Relaxed crystal structures

KDy(SO4)2 (P-3m1), relaxed in r2SCAN:
{"group": "P-3m1", "cell": {"a": 5.398, "c": 7.654}, "sites": [["K", "1a", 0, 0, 0], ["Dy", "1b", 0, 0, 0.5], ["S", "2d", "1/3", "2/3", 0.248], ["O", "2d", "1/3", "2/3", 0.0599], ["O", "6i", 0.1852, 0.8148, 0.3181]]}

KBS2O8 (P-4), relaxed in r2SCAN:
{"group": "P-4", "cell": {"a": 4.277, "c": 8.826}, "sites": [["B", "1a", 0, 0, 0], ["K", "1b", 0, 0, 0.5], ["S", "2g", 0, 0.5, 0.1907], ["O", "4h", 0.1531, 0.255, 0.0864], ["O", "4h", 0.2378, 0.6534, 0.2772]]}

KBS2O8 (P1), relaxed in r2SCAN:
{"group": "P1", "cell": {"a": 4.291, "b": 4.29, "c": 8.599, "alpha": 76.17, "beta": 83.09, "gamma": 90.08}, "sites": [["B", "1a", 0, 0, 0], ["K", "1a", 0.2364, 0.8764, 0.5009], ["S", "1a", 0.9486, 0.4029, 0.2026], ["S", "1a", 0.5506, 0.0879, 0.7974], ["O", "1a", 0.1295, 0.2137, 0.0902], ["O", "1a", 0.8233, 0.7018, 0.0931], ["O", "1a", 0.2765, 0.8875, 0.9103], ["O", "1a", 0.7679, 0.1945, 0.9062], ["O", "1a", 0.1659, 0.508, 0.2946], ["O", "1a", 0.693, 0.2005, 0.2934], ["O", "1a", 0.7223, 0.8836, 0.7111], ["O", "1a", 0.4187, 0.3617, 0.7008]]}

KBS2O8 (C2), relaxed in r2SCAN:
{"group": "C2", "cell": {"a": 6.639, "b": 6.189, "c": 7.779, "beta": 101.79}, "sites": [["B", "2a", 0, 0, 0], ["K", "2b", 0, -0.2407, 0.5], ["S", "4c", 0.8187, 0.2727, 0.2028], ["O", "4c", 0.8314, 0.1289, 0.0443], ["O", "4c", 0.5965, 0.365, 0.1518], ["O", "4c", 0.4664, -0.0577, 0.2201], ["O", "4c", 0.8217, 0.1433, 0.3558]]}

K2S2O7 (C2), relaxed in r2SCAN:
{"group": "I2", "cell": {"a": 13.234, "b": 5.276, "c": 5.251, "beta": 82.3}, "sites": [["O", "2a", 0, 0, 0], ["S", "4c", 0.0979, 0.8511, 0.1044], ["O", "4c", 0.1285, 0.0373, 0.2787], ["O", "4c", 0.0588, 0.6156, 0.2181], ["O", "4c", 0.1693, 0.8192, 0.8715], ["K", "4c", 0.1242, 0.3618, 0.663]]}

KBS2O8 (P1), relaxed in r2SCAN:
{"group": "P1", "cell": {"a": 4.546, "b": 4.507, "c": 8.205, "alpha": 93.53, "beta": 69.67, "gamma": 93.31}, "sites": [["B", "1a", 0, 0, 0], ["K", "1a", 0.721, -0.0857, 0.5549], ["S", "1a", 0.3882, 0.0707, 0.1934], ["S", "1a", 0.0836, 0.4763, 0.7978], ["O", "1a", 0.6642, 0.9327, 0.0433], ["O", "1a", 0.0979, 0.3096, 0.9517], ["O", "1a", 0.0987, 0.9449, 0.1476], ["O", "1a", 0.1626, 0.8019, 0.8454], ["O", "1a", 0.4143, 0.3852, 0.1902], ["O", "1a", 0.7763, 0.4482, 0.7867], ["O", "1a", 0.3537, 0.9404, 0.3544], ["O", "1a", 0.3335, 0.3975, 0.6406]]}

KBS2O8 (P1), relaxed in r2SCAN:
{"group": "P1", "cell": {"a": 4.563, "b": 4.48, "c": 8.024, "alpha": 74.6, "beta": 90.51, "gamma": 93.53}, "sites": [["B", "1a", 0, 0, 0], ["K", "1a", 0.4752, 0.1794, 0.5615], ["S", "1a", 0.5027, 0.961, 0.1922], ["S", "1a", 0.9524, 0.5853, 0.7997], ["O", "1a", 0.6913, 0.9095, 0.0443], ["O", "1a", 0.0675, 0.3378, 0.9525], ["O", "1a", 0.1913, 0.8586, 0.1428], ["O", "1a", 0.061, 0.89, 0.8432], ["O", "1a", 0.5224, 0.2799, 0.1913], ["O", "1a", 0.639, 0.5589, 0.7939], ["O", "1a", 0.5694, 0.7498, 0.3539], ["O", "1a", 0.0991, 0.5897, 0.6416]]}

KNaS2O7 (P1), relaxed in r2SCAN:
{"group": "P1", "cell": {"a": 5.078, "b": 5.181, "c": 6.893, "alpha": 104.37, "beta": 71.59, "gamma": 86.63}, "sites": [["O", "1a", 0, 0, 0], ["S", "1a", 0.7324, 0.22, 0.1863], ["S", "1a", 0.9644, 0.7837, 0.7919], ["O", "1a", 0.8596, 0.4579, 0.23], ["O", "1a", 0.2305, 0.6096, 0.7087], ["O", "1a", 0.5164, 0.2385, 0.092], ["O", "1a", 0.7231, 0.658, 0.8735], ["O", "1a", 0.656, 0.0929, 0.3577], ["O", "1a", 0.9305, 0.9489, 0.6574], ["K", "1a", 0.2586, 0.7813, 0.2454], ["Na", "1a", 0.5485, 0.2743, 0.7281]]}

K2S3O10 (C2), relaxed in r2SCAN:
{"group": "I2", "cell": {"a": 16.693, "b": 5.292, "c": 5.305, "beta": 88.56}, "sites": [["S", "2a", 0, 0, 0], ["S", "4c", 0.1514, 0.7309, -0.0989], ["O", "4c", 0.0669, 0.8161, 0.0892], ["O", "4c", 0.0254, 0.137, 0.7809], ["O", "4c", 0.2002, 0.9548, 0.9189], ["O", "4c", 0.1774, 0.5194, 0.0468], ["O", "4c", 0.1201, 0.6793, 0.657], ["K", "4c", 0.1501, 0.2013, 0.4426]]}
